Relaxed point defects in Cd4Se18AlMg12Tl2In (Pm)

Each is one defect in a periodic cell, named by the atoms that it adds and removes. Nearby atoms may have rearranged, and its site needn't be the most stable one. Unless it was free, the lattice is the bulk crystal's, which may come from another functional.

One Cd vacancy (Al4Cd15In4Mg48Se72Tl8), relaxed in r2SCAN:
151
Lattice="7.2693 -8.3668 0.0115 7.2693 8.3668 0.0115 -0.0057 0 34.1571" pbc="T T T"
Cd 8.983 0.001 1.399
Cd 8.938 -4.263 1.465
Cd 8.936 4.262 1.466
Cd 5.599 -6.283 1.601
Cd 5.459 -2.04 1.615
Cd 5.461 2.041 1.614
Cd 5.595 6.284 1.603
Se 8.008 -6.505 2.523
Se 8.007 6.505 2.521
Se 7.861 -2.099 2.715
Se 4.083 0.001 2.747
Se 7.861 2.099 2.717
Se 4.204 -4.207 2.779
Se 11.457 0.001 2.79
Se 4.204 4.206 2.78
Mg 7.965 -6.283 4.933
Mg 7.966 6.281 4.931
Al 4.21 -0.001 5.033
Al 4.22 -4.187 5.081
Mg 7.944 -2.089 5.138
Al 11.497 -0.001 5.09
Mg 7.944 2.087 5.14
Al 4.22 4.186 5.082
Se 5.354 -2.088 6.01
Se 12.658 -2.095 5.996
Se 1.97 -0.001 6.029
Se 5.354 2.086 6.01
Se 12.657 2.093 5.995
Se 9.237 -4.207 6.054
Se 9.263 -0.001 6.095
Se 9.238 4.206 6.053
Mg 5.47 -6.277 8.621
Mg 9.154 -4.197 8.646
Mg 5.446 -2.09 8.642
Mg 1.886 -0.002 8.609
Mg 5.446 2.087 8.642
Mg 9.154 4.194 8.646
Mg 5.469 6.274 8.622
Mg 9.164 -0.002 8.684
Se 7.898 -6.283 9.434
Se 7.891 -2.1 9.424
Se 7.891 2.097 9.423
Se 7.898 6.28 9.434
Se 4.286 -4.193 9.493
Se 4.276 -0.002 9.507
Se 11.572 -0.001 9.51
Se 4.286 4.19 9.493
Mg 7.897 -6.279 12.038
Mg 7.895 -2.096 12.033
Mg 7.895 2.094 12.033
Mg 7.897 6.277 12.038
Mg 4.269 -4.187 12.088
Mg 4.265 -0.001 12.098
Mg 11.546 -0.001 12.104
Mg 4.269 4.185 12.088
Se 5.49 -6.275 12.902
Se 9.105 -4.185 12.88
Se 5.488 -2.094 12.897
Se 1.832 -0.001 12.879
Se 9.105 -0.001 12.869
Se 5.488 2.092 12.897
Se 9.105 4.183 12.879
Se 5.49 6.273 12.902
Mg 5.471 -6.275 15.492
Mg 9.095 -4.185 15.477
Mg 5.471 -2.093 15.487
Mg 1.823 0 15.473
Mg 9.095 0 15.47
Mg 5.471 2.092 15.487
Mg 9.095 4.184 15.477
Mg 5.471 6.274 15.491
Se 7.888 -6.274 16.413
Se 4.244 -4.183 16.391
Se 7.89 -2.091 16.405
Se 4.245 0 16.388
Se 11.511 0 16.4
Se 7.89 2.09 16.405
Se 4.244 4.182 16.391
Se 7.888 6.273 16.413
Tl 6.661 -4.183 18.828
Tl 3.029 -2.091 18.804
Tl 10.298 -2.094 18.809
Tl 6.657 -0.001 18.822
Tl 13.931 0 18.842
Tl 3.029 2.09 18.805
Tl 10.298 2.093 18.809
Tl 6.661 4.182 18.828
Se 5.454 -6.274 21.123
Se 9.067 -4.187 21.109
Se 5.446 -2.087 21.124
Se 1.799 0 21.098
Se 9.07 0 21.099
Se 5.446 2.087 21.124
Se 9.067 4.187 21.109
Se 5.454 6.274 21.123
Mg 7.87 -6.279 22.129
Mg 4.22 -4.183 22.081
Mg 7.866 -2.091 22.111
Mg 4.214 0 22.097
Mg 11.489 0 22.089
Mg 7.866 2.091 22.111
Mg 4.22 4.183 22.081
Mg 7.87 6.279 22.128
Se 4.146 -4.183 24.619
Se 4.129 -0.001 24.641
Se 11.414 -0.001 24.627
Se 4.146 4.182 24.619
Se 7.909 -6.287 24.685
Se 7.898 -2.092 24.662
Se 7.897 2.091 24.662
Se 7.909 6.286 24.685
Mg 9.05 -4.181 25.617
Cd 5.423 -2.09 25.606
Cd 12.693 -2.093 25.61
Mg 9.049 0 25.614
Cd 5.423 2.089 25.606
Cd 12.693 2.091 25.609
Mg 9.05 4.18 25.617
Mg 1.779 -0.001 25.671
Se 9.06 -4.178 28.174
Se 5.414 -2.097 28.227
Se 12.678 -2.092 28.231
Se 9.056 -0.002 28.169
Se 5.414 2.093 28.227
Se 12.678 2.089 28.23
Se 9.061 4.176 28.174
Se 1.786 -0.002 28.26
Mg 7.815 -6.234 29.1
Mg 4.2 -4.189 29.087
Mg 7.839 -2.089 29.087
Mg 4.242 -0.002 29.112
Mg 11.464 -0.001 29.092
Mg 7.839 2.086 29.085
Mg 4.2 4.185 29.087
Mg 7.814 6.231 29.102
Se 7.792 -2.085 31.618
Se 7.79 2.08 31.616
Se 7.758 -6.142 31.66
Se 4.252 -4.191 31.651
Se 4.305 -0.002 31.71
Se 11.499 -0.001 31.655
Se 4.253 4.187 31.651
Se 7.756 6.136 31.663
Cd 1.713 -0.004 31.974
Cd 9.017 -0.001 32.901
Cd 9.115 -4.051 32.985
In 5.494 -2.172 32.987
In 12.626 -2.077 32.995
In 12.628 2.074 32.993
In 5.494 2.168 32.986
Cd 9.114 4.042 32.987
